Relaxed structures: ScAl2P3

Films of ScAl2P3 with (11-20) faces were cut to different thicknesses. Each has the bulk's composition, and bare surfaces. Indices refer to the conventional cell of the ordered crystal (P-6m2). The in-plane lattice was held at the bulk's, and all atoms relaxed.

ScAl2P3 (P-6m2), relaxed in PBEsol (GPAW):
{"group": "P-6m2", "cell": {"a": 3.595, "c": 8.969}, "sites": [["Al", "2i", "2/3", "1/3", 0.1584], ["P", "1a", 0, 0, 0], ["P", "2h", "1/3", "2/3", 0.3128], ["Sc", "1f", "2/3", "1/3", 0.5]]}

The (11-20) surface of ScAl2P3 (P-6m2), 3.6 Å film, relaxed in PBEsol (GPAW):
12
Lattice="8.9682 0 0 0 6.227 0 0 0 14.7975" pbc="T T F"
P 0 3.767 6.075
P 2.795 0.631 6.324
P 6.173 0.631 6.324
Sc 4.484 5.09 6.914
Al 1.373 2.205 7.365
Al 7.595 2.205 7.365
Al 1.373 5.319 7.433
Al 7.595 5.319 7.433
Sc 4.484 1.976 7.884
P 2.795 3.745 8.474
P 6.173 3.745 8.474
P 0 0.653 8.723

The (11-20) surface of ScAl2P3 (P-6m2), 7.2 Å film, relaxed in PBEsol (GPAW):
24
Lattice="8.9682 0 0 0 6.227 0 0 0 18.3926" pbc="T T F"
P 0 3.733 5.987
P 2.786 0.685 6.163
P 6.182 0.685 6.163
Sc 4.484 5.099 6.583
Al 1.406 2.231 7.327
Al 7.562 2.231 7.327
Al 1.407 5.321 7.262
Al 7.561 5.321 7.262
Sc 4.484 1.727 8.079
P 2.917 3.824 8.316
P 6.052 3.824 8.316
P 0 0.607 8.566
P 0 3.72 9.826
P 2.917 0.71 10.076
P 6.052 0.71 10.076
Sc 4.484 4.84 10.314
Al 1.407 2.208 11.13
Al 7.561 2.208 11.13
Al 1.406 5.344 11.065
Al 7.562 5.344 11.065
Sc 4.484 1.986 11.809
P 2.786 3.798 12.229
P 6.182 3.798 12.229
P 0 0.62 12.405
